Relaxed structures from a DFT study of gaseous Re(OMe); name: methoxorhenium

They can include metastable forms and fragments. An ion may have rearranged or come apart. Learned potentials proposed many of the starting structures.

The neutral form of Re(OMe) (1 C, 3 H, 1 O and 1 Re atoms, quintet), relaxed in ωB97X-D3(BJ):
6
pbc="F F F"
Re -0.4 -1.094 2.094
C 0.049 0.255 -0.458
O 0.548 -0.573 0.583
H -0.225 1.245 -0.081
H 0.848 0.365 -1.195
H -0.821 -0.197 -0.943

The cation of Re(OMe) (1 C, 3 H, 1 O and 1 Re atoms, charge +1, sextet), relaxed in ωB97X-D3(BJ):
6
pbc="F F F"
Re -0.409 -1.083 2.149
C 0.048 0.265 -0.49
O 0.449 -0.552 0.636
H -0.194 1.271 -0.146
H 0.908 0.293 -1.157
H -0.803 -0.195 -0.994

The anion of Re(OMe) (1 C, 3 H, 1 O and 1 Re atoms, charge -1, sextet), relaxed in ωB97X-D3(BJ):
6
pbc="F F F"
Re -0.415 -1.209 2.233
C 0.068 0.26 -0.464
O 0.533 -0.586 0.531
H -0.221 1.255 -0.081
H 0.849 0.426 -1.228
H -0.814 -0.144 -0.991
